Relaxed structures: P4132 Mo3Al2C(100) on P6/mmm BaAg5(0001)

3 cells of Mo3Al2C(100) on 5 of BaAg5(0001), with [011] along [1-100]; the film is strained by +4.2% and +0.3% in the plane and −2.1% along its normal. The learned potential PET-MAD placed the film on the substrate, for up to three pairs of terminations. DFT then relaxed up to 6 Å on each side of the interface, with the rest of the substrate held and the rest of the film rigid, and the same atoms of each slab alone.

The strained slab of P4132 Mo3Al2C(100) alone (42 Al, 21 C and 63 Mo atoms), relaxed in r2SCAN+rVV10:
126
Lattice="0 10.0891 0 -14.5624 -5.0446 0 0 0 24" pbc="T T F"
Al -12.514 0.487 6.505
Al -2.805 0.487 6.505
Al -7.659 5.532 6.505
Mo -6.67 -2.151 6.816
Mo -11.524 2.893 6.816
Mo -1.816 2.893 6.816
Al -6.433 0.807 7.18
Al -11.287 5.851 7.181
Al -1.579 5.851 7.18
Mo -14.169 -4.823 7.324
Mo -9.314 0.221 7.324
Mo -4.46 5.266 7.324
C -14.471 -2.8 7.491
C -9.617 2.244 7.49
C -4.763 7.289 7.491
Al -11.51 -1.57 7.833
Al -6.656 3.475 7.833
Al -1.802 8.519 7.833
Mo -8.957 -2.677 7.932
Mo -13.811 2.368 7.933
Mo -4.103 2.368 7.932
Mo -14.253 -0.858 8.285
Mo -4.545 -0.858 8.285
Mo -9.399 4.187 8.285
Mo -11.206 1.597 8.9
Mo -1.497 1.596 8.901
Mo -6.352 6.641 8.901
Al -7.313 -0.794 9.03
Al -12.168 4.25 9.03
Al -2.459 4.25 9.03
Mo -13.295 -3.286 9.308
C -13.249 0.919 9.255
C -3.541 0.919 9.255
Mo -8.441 1.759 9.308
C -8.395 5.963 9.255
Mo -3.587 6.803 9.309
Al -9.793 -0.83 9.743
Al -4.939 4.215 9.743
Al -0.085 9.259 9.743
Mo -5.655 1.212 9.936
Mo -10.509 6.256 9.936
Mo -0.801 6.257 9.936
Mo -12.54 -0.627 10.479
Mo -2.832 -0.626 10.479
Mo -7.686 4.418 10.479
Al -5.515 -1.558 10.71
Al -10.369 3.487 10.71
Al -0.661 3.487 10.71
C -12.077 -2.758 10.983
C -7.223 2.286 10.983
C -2.369 7.331 10.983
Mo -8.085 -2.783 11.059
Mo -12.939 2.261 11.059
Mo -3.231 2.261 11.059
Al -10.354 1.017 11.45
Al -0.646 1.017 11.45
Al -5.5 6.061 11.45
Mo -7.611 0.159 11.595
Mo -12.465 5.203 11.595
Mo -2.757 5.203 11.595
Mo -10.543 -1.869 12.2
Mo -5.689 3.175 12.2
Mo -0.834 8.22 12.2
Al -4.854 0.309 12.344
Al -9.708 5.353 12.344
Al 0 5.353 12.344
Mo -13.322 -2.333 12.738
C -8.483 -1.471 12.716
Mo -8.468 2.711 12.738
C -13.337 3.574 12.716
C -3.628 3.574 12.716
Mo -3.614 7.756 12.738
Al -12.14 0.299 13.122
Al -2.432 0.299 13.122
Al -7.286 5.344 13.122
Mo -6.444 -1.917 13.238
Mo -11.298 3.127 13.238
Mo -1.59 3.127 13.238
Mo -14.251 -4.922 13.854
Mo -9.397 0.123 13.854
Mo -4.543 5.168 13.854
Al -6.649 0.982 14.014
Al -11.503 6.027 14.014
Al -1.795 6.027 14.014
Mo -8.927 -2.811 14.296
Mo -13.782 2.233 14.296
Mo -4.073 2.233 14.296
C -9.745 2.245 14.39
C -0.037 2.245 14.39
C -4.891 7.289 14.39
Al -11.413 -1.57 14.809
Al -6.559 3.474 14.809
Al -1.705 8.519 14.809
Mo -14.212 -0.683 14.854
Mo -4.504 -0.683 14.854
Mo -9.358 4.361 14.854
Mo -11.273 1.413 15.634
Mo -1.565 1.413 15.634
Mo -6.419 6.458 15.634
Al -7.376 -0.755 15.77
Al -12.23 4.289 15.77
Al -2.522 4.289 15.77
Mo -13.306 -3.17 15.94
C -13.358 0.986 15.916
C -3.65 0.986 15.916
Mo -8.452 1.874 15.94
C -8.504 6.031 15.916
Mo -3.598 6.919 15.94
Mo -5.633 1.274 16.526
Mo -10.487 6.318 16.526
Mo -0.779 6.318 16.526
Al -9.878 -0.787 16.76
Al -5.024 4.258 16.76
Al -0.17 9.302 16.76
C -11.619 -2.183 16.951
C -6.765 2.861 16.951
C -1.911 7.906 16.951
Mo -12.78 -0.575 17.109
Mo -3.072 -0.575 17.109
Mo -7.926 4.47 17.109
Mo -7.986 -2.696 17.346
Mo -12.841 2.349 17.346
Mo -3.132 2.349 17.346
Al -5.475 -1.605 17.386
Al -10.33 3.439 17.386
Al -0.621 3.439 17.386
